Relaxed crystal structures

Li5Ge3 (P63/mcm), relaxed in r2SCAN:
{"group": "P6_3/mcm", "cell": {"a": 7.931, "c": 4.842}, "sites": [["Li", "6g", 0.2539, 0, 0.25], ["Li", "4d", "1/3", "2/3", 0], ["Ge", "6g", 0.5863, 0, 0.25]]}

Li3Al2Ge3 (P63/mcm), relaxed in r2SCAN:
{"group": "P6_3/mcm", "cell": {"a": 7.608, "c": 5.443}, "sites": [["Li", "6g", 0.2532, 0, 0.25], ["Al", "4d", "1/3", "2/3", 0], ["Ge", "6g", 0.6048, 0, 0.25]]}

Ti2Ta3Ge3 (P63/mcm), relaxed in r2SCAN:
{"group": "P6_3/mcm", "cell": {"a": 7.577, "c": 5.169}, "sites": [["Ta", "6g", 0.2305, 0, 0.25], ["Ti", "4d", "1/3", "2/3", 0], ["Ge", "6g", 0.5966, 0, 0.25]]}

Na3Li2Ge3 (P63/mcm), relaxed in r2SCAN:
{"group": "P6_3/mcm", "cell": {"a": 8.691, "c": 4.99}, "sites": [["Na", "6g", 0.2438, 0, 0.25], ["Li", "4d", "1/3", "2/3", 0], ["Ge", "6g", 0.5712, 0, 0.25]]}

Na5Ge3 (P63/mcm), relaxed in r2SCAN:
{"group": "P6_3/mcm", "cell": {"a": 9.526, "c": 5.011}, "sites": [["Na", "6g", 0.2522, 0, 0.25], ["Na", "4d", "1/3", "2/3", 0], ["Ge", "6g", 0.5638, 0, 0.25]]}

Li3Ge (P63/mcm), relaxed in r2SCAN:
{"group": "P6_3/mcm", "cell": {"a": 7.497, "c": 5.515}, "sites": [["Li", "6g", 0.2632, 0, 0.25], ["Ge", "4d", "1/3", "2/3", 0], ["Li", "6g", 0.5937, 0, 0.25]]}

Na3Li3Ge2 (P63/mcm), relaxed in r2SCAN:
{"group": "P6_3/mcm", "cell": {"a": 8.064, "c": 5.776}, "sites": [["Na", "6g", 0.2488, 0, 0.25], ["Ge", "4d", "1/3", "2/3", 0], ["Li", "6g", 0.568, 0, 0.25]]}

Li3In3Ge2 (P63/mcm), relaxed in r2SCAN:
{"group": "P6_3/mcm", "cell": {"a": 8.216, "c": 5.371}, "sites": [["In", "6g", 0.2362, 0, 0.25], ["Ge", "4d", "1/3", "2/3", 0], ["Li", "6g", 0.5854, 0, 0.25]]}

Li3Sn3Ge2 (P63/mcm), relaxed in r2SCAN:
{"group": "P6_3/mcm", "cell": {"a": 8.278, "c": 5.401}, "sites": [["Sn", "6g", 0.2348, 0, 0.25], ["Ge", "4d", "1/3", "2/3", 0], ["Li", "6g", 0.5844, 0, 0.25]]}

Mg3In3Ge2 (P63/mcm), relaxed in r2SCAN:
{"group": "P6_3/mcm", "cell": {"a": 8.624, "c": 5.466}, "sites": [["In", "6g", 0.2162, 0, 0.25], ["Ge", "4d", "1/3", "2/3", 0], ["Mg", "6g", 0.58, 0, 0.25]]}
